Relaxed surfaces of TiNiSi (Pnma)

Miller indices refer to the conventional cell with roughly a = 6.1 Å, b = 3.7 Å, c = 7.0 Å. A slab's termination, or an adsorbate's site, needn't be the most stable one. Unless it was free, the lattice is the bulk crystal's, which may come from another functional.

A (210) slab with OH added as an adsorbate (HNi16OSi16Ti16), relaxed in RPBE with the first 24 atoms held:
50
Lattice="7.0817 0 0 0 9.6423 0 0 0 23.1617" pbc="T T F"
Si 2.658 2.331 6.059
Si 0.883 7.152 6.059
Ti 1.332 4.635 6.402
Ti 2.209 9.456 6.402
Ni 0.478 1.855 6.788
Ni 3.063 6.676 6.788
Ni 3.926 4.092 6.946
Ni 6.696 8.913 6.946
Ti 4.821 1.408 7.262
Si 6.194 3.654 7.265
Ti 5.801 6.229 7.262
Si 4.429 8.476 7.265
Si 0.848 0.366 8.534
Si 2.693 5.187 8.534
Ti 2.234 2.62 8.685
Ti 1.307 7.441 8.685
Ni 0.42 4.65 9.029
Ni 3.12 9.471 9.029
Ni 6.621 2.152 9.235
Ni 4.002 6.973 9.235
Ti 4.859 4.189 9.597
Ti 5.764 9.01 9.597
Si 4.374 1.629 9.808
Si 6.249 6.45 9.808
Si 2.713 8.011 10.849
Si 0.84 3.195 10.851
Ti 1.326 0.638 11.059
Ti 2.232 5.447 11.077
Ni 3.092 2.688 11.422
Ni 0.463 7.48 11.422
Ni 3.969 0.169 11.619
Ni 6.656 4.984 11.635
Ti 5.776 2.2 11.949
Ti 4.856 7.019 11.987
Si 6.243 9.272 12.114
Si 4.411 4.462 12.188
Si 2.672 1.173 13.379
Ti 1.296 3.41 13.389
Si 0.859 5.981 13.395
Ti 2.238 8.237 13.378
Ni 0.413 0.709 13.687
Ni 3.145 5.557 13.745
Ni 4.038 2.965 13.89
Ni 6.6 7.807 13.873
Ti 4.875 0.19 14.246
Si 6.216 2.427 14.537
Ti 5.779 5.027 14.589
Si 4.385 7.364 14.55
O 5.958 5.055 16.392
H 6.484 4.77 17.15

A (210) slab with OH added as an adsorbate (HNi16OSi16Ti16), relaxed in RPBE with the first 24 atoms held:
50
Lattice="7.0817 0 0 0 9.6423 0 0 0 23.1617" pbc="T T F"
Si 2.658 2.331 6.059
Si 0.883 7.152 6.059
Ti 1.332 4.635 6.402
Ti 2.209 9.456 6.402
Ni 0.478 1.855 6.788
Ni 3.063 6.676 6.788
Ni 3.926 4.092 6.946
Ni 6.696 8.913 6.946
Ti 4.821 1.408 7.262
Si 6.194 3.654 7.265
Ti 5.801 6.229 7.262
Si 4.429 8.476 7.265
Si 0.848 0.366 8.534
Si 2.693 5.187 8.534
Ti 2.234 2.62 8.685
Ti 1.307 7.441 8.685
Ni 0.42 4.65 9.029
Ni 3.12 9.471 9.029
Ni 6.621 2.152 9.235
Ni 4.002 6.973 9.235
Ti 4.859 4.189 9.597
Ti 5.764 9.01 9.597
Si 4.374 1.629 9.808
Si 6.249 6.45 9.808
Si 0.833 3.192 10.851
Si 2.727 8.011 10.86
Ti 1.328 0.632 11.064
Ti 2.219 5.45 11.057
Ni 3.081 2.675 11.424
Ni 0.467 7.496 11.416
Ni 3.966 0.171 11.634
Ni 6.667 4.991 11.628
Ti 5.775 2.207 11.972
Ti 4.874 7.015 12.028
Si 4.408 4.46 12.133
Si 6.237 9.295 12.116
Si 2.663 1.175 13.399
Ti 1.283 3.415 13.39
Si 0.837 5.995 13.397
Ti 2.241 8.236 13.402
Ni 3.101 5.598 13.619
Ni 0.399 0.738 13.71
Ni 4.018 2.99 13.871
Ni 6.61 7.839 13.852
Ti 4.888 0.219 14.263
Ti 5.724 5 14.342
Si 6.202 2.481 14.601
Si 4.452 7.348 14.654
O 4.973 6.1 15.96
H 4.211 5.668 16.39
